Relaxed structures from a DFT study of the reaction Ir(acac)3* → Ir(CH3C(O)CC(CH3)O)(acac)2* + H* on Ir(111) precovered with 3.7 NH per nm²

They can include metastable forms and reference structures, such as a clean host or a free molecule. Learned potentials proposed many of the starting structures, and made any amorphous part.

A slab (H6Ir150N6), relaxed in rev-vdW-DF2 with the first 100 atoms held:
162
Lattice="13.643 0 0 -6.8215 11.8152 0 0 0 32.5" pbc="T T F"
Ir 1.364 0.788 6
Ir 4.093 0.788 6
Ir 6.821 0.788 6
Ir 9.55 0.788 6
Ir 12.279 0.788 6
Ir 0 3.151 6
Ir 2.729 3.151 6
Ir 5.457 3.151 6
Ir 8.186 3.151 6
Ir 10.914 3.151 6
Ir -1.364 5.514 6
Ir 1.364 5.514 6
Ir 4.093 5.514 6
Ir 6.822 5.514 6
Ir 9.55 5.514 6
Ir -2.729 7.877 6
Ir 0 7.877 6
Ir 2.729 7.877 6
Ir 5.457 7.877 6
Ir 8.186 7.877 6
Ir -4.093 10.24 6
Ir -1.364 10.24 6
Ir 1.364 10.24 6
Ir 4.093 10.24 6
Ir 6.822 10.24 6
Ir 0 0 8.228
Ir 2.729 0 8.228
Ir 5.457 0 8.228
Ir 8.186 0 8.228
Ir 10.914 0 8.228
Ir -1.364 2.363 8.228
Ir 1.364 2.363 8.228
Ir 4.093 2.363 8.228
Ir 6.822 2.363 8.228
Ir 9.55 2.363 8.228
Ir -2.729 4.726 8.228
Ir 0 4.726 8.228
Ir 2.729 4.726 8.228
Ir 5.457 4.726 8.228
Ir 8.186 4.726 8.228
Ir -4.093 7.089 8.228
Ir -1.364 7.089 8.228
Ir 1.364 7.089 8.228
Ir 4.093 7.089 8.228
Ir 6.821 7.089 8.228
Ir -5.457 9.452 8.228
Ir -2.729 9.452 8.228
Ir 0 9.452 8.228
Ir 2.729 9.452 8.228
Ir 5.457 9.452 8.228
Ir 0 1.575 10.456
Ir 2.729 1.575 10.456
Ir 5.457 1.575 10.456
Ir 8.186 1.575 10.456
Ir 10.914 1.575 10.456
Ir -1.364 3.938 10.456
Ir 1.364 3.938 10.456
Ir 4.093 3.938 10.456
Ir 6.822 3.938 10.456
Ir 9.55 3.938 10.456
Ir -2.729 6.301 10.456
Ir 0 6.301 10.456
Ir 2.729 6.301 10.456
Ir 5.457 6.301 10.456
Ir 8.186 6.301 10.456
Ir -4.093 8.665 10.456
Ir -1.364 8.665 10.456
Ir 1.364 8.665 10.456
Ir 4.093 8.665 10.456
Ir 6.821 8.665 10.456
Ir -5.457 11.027 10.456
Ir -2.729 11.027 10.456
Ir 0 11.027 10.456
Ir 2.729 11.027 10.456
Ir 5.457 11.027 10.456
Ir 1.364 0.788 12.684
Ir 4.093 0.788 12.684
Ir 6.821 0.788 12.684
Ir 9.55 0.788 12.684
Ir 12.279 0.788 12.684
Ir 0 3.151 12.684
Ir 2.729 3.151 12.684
Ir 5.457 3.151 12.684
Ir 8.186 3.151 12.684
Ir 10.914 3.151 12.684
Ir -1.364 5.514 12.684
Ir 1.364 5.514 12.684
Ir 4.093 5.514 12.684
Ir 6.822 5.514 12.684
Ir 9.55 5.514 12.684
Ir -2.729 7.877 12.684
Ir 0 7.877 12.684
Ir 2.729 7.877 12.684
Ir 5.457 7.877 12.684
Ir 8.186 7.877 12.684
Ir -4.093 10.24 12.684
Ir -1.364 10.24 12.684
Ir 1.364 10.24 12.684
Ir 4.093 10.24 12.684
Ir 6.822 10.24 12.684
Ir 1.363 2.365 14.884
Ir 4.102 2.36 14.895
Ir 6.822 2.37 14.919
Ir 9.55 2.368 14.901
Ir 12.269 2.365 14.887
Ir -0.012 4.724 14.903
Ir 2.73 4.728 14.893
Ir 5.471 4.734 14.913
Ir 8.191 4.722 14.888
Ir 10.908 4.727 14.924
Ir -1.369 7.094 14.888
Ir 1.365 7.102 14.909
Ir 4.095 7.093 14.897
Ir 6.828 7.09 14.905
Ir 9.544 7.085 14.912
Ir 5.457 9.448 14.91
Ir 8.184 9.445 14.903
Ir -2.733 9.457 14.91
Ir -0.007 9.453 14.924
Ir 2.731 9.453 14.882
Ir -4.088 11.811 14.901
Ir -1.364 11.814 14.863
Ir 1.36 11.807 14.916
Ir 4.088 11.812 14.916
Ir 6.82 11.811 14.895
Ir 8.182 1.545 17.072
Ir 0.051 1.557 17.079
Ir 2.689 1.604 17.065
Ir 1.345 3.925 17.074
Ir 4.087 3.94 17.075
Ir 2.684 6.239 17.075
Ir -2.697 6.33 17.144
Ir 0.037 6.263 17.084
Ir 5.4 6.299 17.15
Ir 8.185 6.286 17.13
Ir 1.32 8.646 17.139
Ir -5.458 11.009 17.065
Ir -0.03 11.03 17.132
Ir 2.729 11.073 17.144
Ir 5.488 11.101 17.074
Ir 10.919 1.537 17.173
Ir 5.442 1.639 17.18
Ir 6.77 3.927 17.156
Ir 9.548 3.939 17.239
Ir -1.333 3.957 17.152
Ir -1.339 8.644 17.171
Ir -4.138 8.685 17.181
Ir 4.078 8.671 17.234
Ir 6.852 8.683 17.166
Ir -2.772 11.062 17.154
N 5.435 0.028 18.389
N 10.985 3.115 18.422
N 8.102 4.745 18.426
N -2.743 7.901 18.413
N 5.507 7.86 18.427
N 2.638 9.501 18.403
H 5.431 0.03 19.414
H 11.018 3.104 19.446
H 8.062 4.761 19.45
H -2.743 7.899 19.437
H 2.602 9.527 19.427
H 5.526 7.845 19.451
